Relaxed surfaces of Ti3CSe (Cmcm)

Miller indices refer to the conventional cell with roughly a = 3.3 Å, b = 10.6 Å, c = 8.1 Å. A slab's termination, or an adsorbate's site, needn't be the most stable one. Unless it was free, the lattice is the bulk crystal's, which may come from another functional.

A (010) slab (8 C, 8 Se and 24 Ti atoms), relaxed in RPBE with the first 21 atoms held:
40
Lattice="6.5407 0 0 0 8.1106 0 0 0 25.4593" pbc="T T F"
Se 0 6.083 6.189
Se 1.628 2.028 6.338
Se 4.913 2.028 6.338
Ti 1.592 4.469 7.572
Ti 4.949 4.469 7.572
Ti 1.592 7.697 7.572
Ti 4.949 7.697 7.572
Ti 0 2.028 8.308
Ti 3.27 2.028 8.274
C 3.27 0.006 8.827
C 3.27 4.049 8.827
C 0 0.01 8.878
C 0 4.045 8.878
Ti 3.27 6.083 9.395
Ti 0 6.083 9.454
Ti 1.635 0.445 10.227
Ti 4.906 0.445 10.227
Ti 1.635 3.61 10.227
Ti 4.906 3.61 10.227
Se 1.635 6.083 11.48
Se 4.906 6.083 11.48
Se 0 2.028 11.61
Se 3.27 2.028 11.607
Ti 0 4.505 12.871
Ti 3.27 4.491 12.86
Ti 0 7.661 12.871
Ti 3.27 7.675 12.86
Ti 1.611 2.028 13.661
Ti 4.93 2.028 13.661
C 1.635 4.067 14.245
C 4.905 4.067 14.245
C 1.635 8.099 14.245
C 4.905 8.099 14.245
Ti 1.666 6.083 14.806
Ti 4.875 6.083 14.806
Ti 0 0.444 15.492
Ti 3.27 0.494 15.454
Ti 0 3.612 15.492
Ti 3.27 3.561 15.454
Se 0 6.083 16.792

A (010) slab with Cl added as an adsorbate (8 C, 1 Cl, 8 Se and 24 Ti atoms), relaxed in RPBE with the first 21 atoms held:
41
Lattice="6.5407 0 0 0 8.1106 0 0 0 25.4593" pbc="T T F"
Se 0 6.083 6.189
Se 1.628 2.028 6.338
Se 4.913 2.028 6.338
Ti 1.592 4.469 7.572
Ti 4.949 4.469 7.572
Ti 1.592 7.697 7.572
Ti 4.949 7.697 7.572
Ti 0 2.028 8.308
Ti 3.27 2.028 8.274
C 3.27 0.006 8.827
C 3.27 4.049 8.827
C 0 0.01 8.878
C 0 4.045 8.878
Ti 3.27 6.083 9.395
Ti 0 6.083 9.454
Ti 1.635 0.445 10.227
Ti 4.906 0.445 10.227
Ti 1.635 3.61 10.227
Ti 4.906 3.61 10.227
Se 1.635 6.083 11.48
Se 4.906 6.083 11.48
Se 3.291 2.028 11.589
Se 6.518 2.028 11.589
Ti 3.283 4.494 12.889
Ti 6.532 4.507 12.894
Ti 3.283 7.672 12.889
Ti 6.532 7.66 12.894
Ti 1.618 2.028 13.521
Ti 4.932 2.028 13.687
C 1.637 0.01 14.235
C 1.637 4.046 14.235
C 4.906 4.064 14.293
C 4.906 8.102 14.293
Ti 1.668 6.083 14.802
Ti 4.897 6.083 14.852
Ti 0.045 0.475 15.51
Ti 3.222 0.549 15.471
Ti 3.222 3.507 15.471
Ti 0.045 3.58 15.51
Se 0.018 6.081 16.806
Cl 1.669 2.027 17.09

A (010) slab with Cl added as an adsorbate (8 C, 1 Cl, 8 Se and 24 Ti atoms), relaxed in RPBE with the first 21 atoms held:
41
Lattice="6.5407 0 0 0 8.1106 0 0 0 25.4593" pbc="T T F"
Se 0 6.083 6.189
Se 1.628 2.028 6.338
Se 4.913 2.028 6.338
Ti 1.592 4.469 7.572
Ti 4.949 4.469 7.572
Ti 1.592 7.697 7.572
Ti 4.949 7.697 7.572
Ti 0 2.028 8.308
Ti 3.27 2.028 8.274
C 3.27 0.006 8.827
C 3.27 4.049 8.827
C 0 0.01 8.878
C 0 4.045 8.878
Ti 3.27 6.083 9.395
Ti 0 6.083 9.454
Ti 1.635 0.445 10.227
Ti 4.906 0.445 10.227
Ti 1.635 3.61 10.227
Ti 4.906 3.61 10.227
Se 1.635 6.083 11.48
Se 4.906 6.083 11.48
Se 0 2.028 11.598
Se 3.271 2.028 11.605
Ti 0 4.508 12.882
Ti 3.271 4.486 12.88
Ti 0 7.658 12.881
Ti 3.271 7.68 12.88
Ti 1.609 2.028 13.627
Ti 4.932 2.028 13.63
C 1.648 4.06 14.26
C 4.894 4.06 14.26
C 1.647 8.106 14.26
C 4.894 8.106 14.26
Ti 1.669 6.083 14.8
Ti 4.873 6.083 14.8
Ti 0 0.424 15.476
Ti 3.27 0.56 15.485
Ti 3.27 3.495 15.485
Ti 0 3.63 15.476
Se 0 6.083 16.794
Cl 3.242 2.026 17.509

A (010) slab with H added as an adsorbate (8 C, 1 H, 8 Se and 24 Ti atoms), relaxed in RPBE with the first 21 atoms held:
41
Lattice="6.5407 0 0 0 8.1106 0 0 0 25.4593" pbc="T T F"
Se 0 6.083 6.189
Se 1.628 2.028 6.338
Se 4.913 2.028 6.338
Ti 1.592 4.469 7.572
Ti 4.949 4.469 7.572
Ti 1.592 7.697 7.572
Ti 4.949 7.697 7.572
Ti 0 2.028 8.308
Ti 3.27 2.028 8.274
C 3.27 0.006 8.827
C 3.27 4.049 8.827
C 0 0.01 8.878
C 0 4.045 8.878
Ti 3.27 6.083 9.395
Ti 0 6.083 9.454
Ti 1.635 0.445 10.227
Ti 4.906 0.445 10.227
Ti 1.635 3.61 10.227
Ti 4.906 3.61 10.227
Se 1.635 6.083 11.48
Se 4.906 6.083 11.48
Se 0 2.024 11.615
Se 3.27 2.027 11.609
Ti 3.27 4.484 12.844
Ti 0 4.52 12.883
Ti 0 7.653 12.885
Ti 3.27 7.666 12.879
Ti 1.618 2.021 13.667
Ti 4.923 2.021 13.667
C 1.631 4.062 14.238
C 4.909 4.062 14.238
C 1.634 8.087 14.262
C 4.907 8.087 14.262
Ti 1.691 6.069 14.855
Ti 4.85 6.069 14.855
Ti 3.27 3.579 15.446
Ti 0 0.421 15.504
Ti 3.27 0.538 15.454
Ti 0 3.605 15.492
H 3.27 5.55 15.963
Se 0 6.076 16.819

A (010) slab with H added as an adsorbate (8 C, 1 H, 8 Se and 24 Ti atoms), relaxed in RPBE with the first 21 atoms held:
41
Lattice="6.5407 0 0 0 8.1106 0 0 0 25.4593" pbc="T T F"
Se 0 6.083 6.189
Se 1.628 2.028 6.338
Se 4.913 2.028 6.338
Ti 1.592 4.469 7.572
Ti 4.949 4.469 7.572
Ti 1.592 7.697 7.572
Ti 4.949 7.697 7.572
Ti 0 2.028 8.308
Ti 3.27 2.028 8.274
C 3.27 0.006 8.827
C 3.27 4.049 8.827
C 0 0.01 8.878
C 0 4.045 8.878
Ti 3.27 6.083 9.395
Ti 0 6.083 9.454
Ti 1.635 0.445 10.227
Ti 4.906 0.445 10.227
Ti 1.635 3.61 10.227
Ti 4.906 3.61 10.227
Se 1.635 6.083 11.48
Se 4.906 6.083 11.48
Se 0 2.028 11.604
Se 3.27 2.028 11.588
Ti 0 4.502 12.88
Ti 3.27 4.496 12.863
Ti 0 7.664 12.88
Ti 3.27 7.67 12.863
Ti 1.628 2.028 13.623
Ti 4.913 2.028 13.623
C 1.626 4.061 14.252
C 4.915 4.061 14.252
C 1.626 8.105 14.252
C 4.915 8.105 14.252
Ti 1.658 6.083 14.825
Ti 4.883 6.083 14.825
Ti 3.27 0.502 15.443
Ti 3.27 3.553 15.443
Ti 0 0.532 15.525
Ti 0 3.524 15.525
H 0 2.028 16.734
Se 0 6.086 16.79

A (010) slab with H added as an adsorbate (8 C, 1 H, 8 Se and 24 Ti atoms), relaxed in RPBE with the first 21 atoms held:
41
Lattice="6.5407 0 0 0 8.1106 0 0 0 25.4593" pbc="T T F"
Se 0 6.083 6.127
Ti 0 0.442 7.43
Ti 0 3.613 7.43
Ti 3.27 0.493 7.467
Ti 3.27 3.562 7.467
Ti 1.664 6.083 8.111
Ti 4.876 6.083 8.111
C 1.634 4.069 8.68
C 4.907 4.069 8.68
C 1.634 8.096 8.68
C 4.907 8.096 8.68
Ti 1.613 2.028 9.254
Ti 4.928 2.028 9.254
Ti 0 4.501 10.054
Ti 3.27 4.501 10.054
Ti 0 7.665 10.054
Ti 3.27 7.665 10.054
Se 0 2.028 11.307
Se 3.27 2.028 11.307
Se 1.635 6.083 11.48
Se 4.906 6.083 11.48
Ti 1.64 0.433 12.693
Ti 4.901 0.433 12.693
Ti 1.64 3.623 12.693
Ti 4.901 3.623 12.693
Ti 0 6.083 13.484
Ti 3.27 6.083 13.597
C 0 0.008 14.053
C 3.27 0.03 14.075
C 0 4.047 14.053
C 3.27 4.025 14.075
Ti 0 2.028 14.614
Ti 3.27 2.028 14.651
Ti 1.601 4.467 15.353
Ti 4.94 4.467 15.353
Ti 1.601 7.699 15.353
Ti 4.94 7.699 15.353
H 3.27 6.083 15.605
Se 1.627 2.028 16.582
Se 4.913 2.028 16.582
Se 0 6.083 16.739

A (010) slab with N added as an adsorbate (8 C, 1 N, 8 Se and 24 Ti atoms), relaxed in RPBE with the first 21 atoms held:
41
Lattice="6.5407 0 0 0 8.1106 0 0 0 25.4593" pbc="T T F"
Se 0 6.083 6.189
Se 1.628 2.028 6.338
Se 4.913 2.028 6.338
Ti 1.592 4.469 7.572
Ti 4.949 4.469 7.572
Ti 1.592 7.697 7.572
Ti 4.949 7.697 7.572
Ti 0 2.028 8.308
Ti 3.27 2.028 8.274
C 3.27 0.006 8.827
C 3.27 4.049 8.827
C 0 0.01 8.878
C 0 4.045 8.878
Ti 3.27 6.083 9.395
Ti 0 6.083 9.454
Ti 1.635 0.445 10.227
Ti 4.906 0.445 10.227
Ti 1.635 3.61 10.227
Ti 4.906 3.61 10.227
Se 1.635 6.083 11.48
Se 4.906 6.083 11.48
Se 3.289 2.028 11.612
Se 6.52 2.028 11.608
Ti 3.306 4.496 12.877
Ti 6.51 4.504 12.88
Ti 3.306 7.67 12.877
Ti 6.51 7.662 12.88
Ti 1.615 2.027 13.596
Ti 4.924 2.028 13.73
C 1.639 4.11 14.15
C 1.639 8.056 14.15
C 4.908 4.056 14.334
C 4.908 8.11 14.334
Ti 1.665 6.083 14.784
Ti 4.917 6.083 14.869
Ti 0.157 0.532 15.514
Ti 3.122 0.608 15.466
Ti 3.122 3.448 15.466
Ti 0.157 3.523 15.515
N 1.618 2.028 15.929
Se 0.052 6.083 16.808

A (010) slab with S added as an adsorbate (8 C, 1 S, 8 Se and 24 Ti atoms), relaxed in RPBE with the first 21 atoms held:
41
Lattice="6.5407 0 0 0 8.1106 0 0 0 25.4593" pbc="T T F"
Se 0 6.083 6.189
Se 1.628 2.028 6.338
Se 4.913 2.028 6.338
Ti 1.592 4.469 7.572
Ti 4.949 4.469 7.572
Ti 1.592 7.697 7.572
Ti 4.949 7.697 7.572
Ti 0 2.028 8.308
Ti 3.27 2.028 8.274
C 3.27 0.006 8.827
C 3.27 4.049 8.827
C 0 0.01 8.878
C 0 4.045 8.878
Ti 3.27 6.083 9.395
Ti 0 6.083 9.454
Ti 1.635 0.445 10.227
Ti 4.906 0.445 10.227
Ti 1.635 3.61 10.227
Ti 4.906 3.61 10.227
Se 1.635 6.083 11.48
Se 4.906 6.083 11.48
Se 3.282 2.027 11.601
Se 6.527 2.027 11.605
Ti 3.284 4.487 12.859
Ti 6.525 4.499 12.865
Ti 3.284 7.677 12.859
Ti 6.525 7.665 12.865
Ti 1.619 2.027 13.591
Ti 4.921 2.027 13.68
C 1.631 4.066 14.196
C 1.632 8.097 14.196
C 4.906 4.06 14.274
C 4.906 8.104 14.274
Ti 1.661 6.082 14.764
Ti 4.888 6.082 14.812
Ti 0.051 0.438 15.514
Ti 3.212 0.503 15.466
Ti 0.051 3.615 15.514
Ti 3.212 3.551 15.466
S 1.629 2.027 16.681
Se 0.021 6.082 16.765
